Relaxed surfaces of ThLa2V2N6 (I4/mmm)

Miller indices refer to the conventional cell with roughly a = 3.9 Å, c = 19.6 Å. A slab's termination, or an adsorbate's site, needn't be the most stable one. Unless it was free, the lattice is the bulk crystal's, which may come from another functional.

A (001) slab (4 La, 12 N, 2 Th and 4 V atoms), relaxed in PBEsol:
22
Lattice="3.8603 0 0 0 3.8603 0 0 0 32.9263" pbc="T T F"
N 0 0 7.837
La 1.93 1.93 8.142
V 0 0 9.608
N 1.93 0 9.95
N 0 1.93 9.95
Th 1.93 1.93 11.604
N 1.93 0 13.154
N 0 1.93 13.154
V 0 0 13.512
La 1.93 1.93 15.094
N 0 0 15.332
N 1.93 1.93 17.594
La 0 0 17.832
V 1.93 1.93 19.414
N 1.93 0 19.772
N 0 1.93 19.772
Th 0 0 21.323
N 1.93 0 22.976
N 0 1.93 22.976
V 1.93 1.93 23.319
La 0 0 24.784
N 1.93 1.93 25.089

A (001) slab with La4N4 beyond the crystal's formula (8 La, 16 N, 2 Th and 4 V atoms), relaxed in PBEsol:
30
Lattice="5.4593 0 0 0 5.4593 0 0 0 28.1698" pbc="T T F"
La 0.112 0.112 7.963
La 2.617 2.617 7.963
N 2.496 0.234 8.154
N 0.234 2.496 8.154
N 2.747 2.747 10.322
N 5.442 5.442 10.322
La 2.719 0.01 10.571
La 0.011 2.719 10.571
V 2.738 2.736 12.173
V 5.451 5.453 12.173
N 1.365 1.365 12.481
N 4.094 1.365 12.497
N 1.365 4.094 12.496
N 4.094 4.094 12.518
Th 2.724 0 14.085
Th 0.006 2.73 14.085
N 1.365 1.365 15.673
N 4.094 1.365 15.652
N 1.365 4.094 15.689
N 4.094 4.094 15.672
V 5.451 0.006 15.997
V 2.738 2.723 15.997
La 0.011 2.74 17.599
La 2.719 5.449 17.599
N 5.442 0.017 17.847
N 2.747 2.713 17.847
N 0.234 2.964 20.016
N 2.496 5.225 20.016
La 2.617 2.842 20.207
La 0.112 5.347 20.207

A (001) slab with N6ThV2 beyond the crystal's formula (6 La, 24 N, 4 Th and 8 V atoms), relaxed in PBEsol:
42
Lattice="3.8603 0 0 0 7.7206 0 0 0 32.9263" pbc="T T F"
N 0 4.198 7.902
N 0 7.387 7.903
La 1.93 5.793 8
V 0 0.022 9.522
V 0 3.843 9.522
N 1.93 3.919 10.031
N 1.93 7.663 10.031
N 0 1.93 10.063
N 0 5.791 10.123
Th 1.93 1.931 11.353
Th 1.93 5.791 11.509
N 1.93 0.008 13.204
N 0 1.932 13.213
N 1.93 3.854 13.206
N 0 5.791 13.222
V 0 0.013 13.551
V 0 3.849 13.551
La 1.93 1.93 15.022
La 1.93 5.793 15.046
N 0 0.004 15.335
N 0 3.858 15.337
N 1.93 1.926 17.591
N 1.93 5.792 17.589
La 0 0 17.904
La 0 3.858 17.88
V 1.93 1.917 19.375
V 1.93 5.802 19.376
N 0 1.922 19.723
N 1.93 3.86 19.704
N 0 5.796 19.721
N 1.93 7.719 19.713
Th 0 3.86 21.417
Th 0 7.72 21.573
N 1.93 3.86 22.804
N 1.93 0 22.864
N 0 1.988 22.895
N 0 5.732 22.895
V 1.93 1.908 23.405
V 1.93 5.808 23.405
La 0 3.858 24.926
N 1.93 2.264 25.024
N 1.93 5.453 25.024

A (001) slab with La2N4ThV2 beyond the crystal's formula (4 La, 10 N, 2 Th and 4 V atoms), relaxed in PBEsol:
20
Lattice="3.8603 0 0 0 3.8603 0 0 0 32.4259" pbc="T T F"
La 0 0 8.002
N 1.93 0 9.581
N 0 1.93 9.581
V 1.93 1.93 9.566
Th 0 0 11.356
N 1.93 0 12.929
N 0 1.93 12.929
V 1.93 1.93 13.259
La 0 0 14.839
N 1.93 1.93 15.082
N 0 0 17.344
La 1.93 1.93 17.587
V 0 0 19.167
N 1.93 0 19.497
N 0 1.93 19.497
Th 1.93 1.93 21.07
N 1.93 0 22.845
N 0 1.93 22.845
V 0 0 22.86
La 1.93 1.93 24.424

A (001) slab with La4N2 beyond the crystal's formula (8 La, 14 N, 2 Th and 4 V atoms), relaxed in PBEsol:
28
Lattice="3.8603 0 0 0 7.7206 0 0 0 28.1698" pbc="T T F"
La 0 4.109 8.007
La 0 7.472 8.007
N 1.93 5.79 8.118
N 0 3.88 10.279
N 0 7.701 10.279
La 1.93 5.79 10.618
La 1.93 1.93 10.653
V 0 3.863 12.188
V 0 7.718 12.188
N 1.93 0.012 12.48
N 0 1.93 12.464
N 1.93 3.848 12.48
N 0 5.79 12.5
Th 1.93 1.93 14.085
Th 1.93 5.79 14.085
N 1.93 0.012 15.69
N 0 1.93 15.706
N 1.93 3.848 15.69
N 0 5.79 15.67
V 0 3.863 15.982
V 0 7.718 15.982
La 1.93 1.93 17.517
La 1.93 5.79 17.552
N 0 3.88 17.891
N 0 7.701 17.891
N 1.93 5.79 20.051
La 0 4.109 20.163
La 0 7.472 20.163
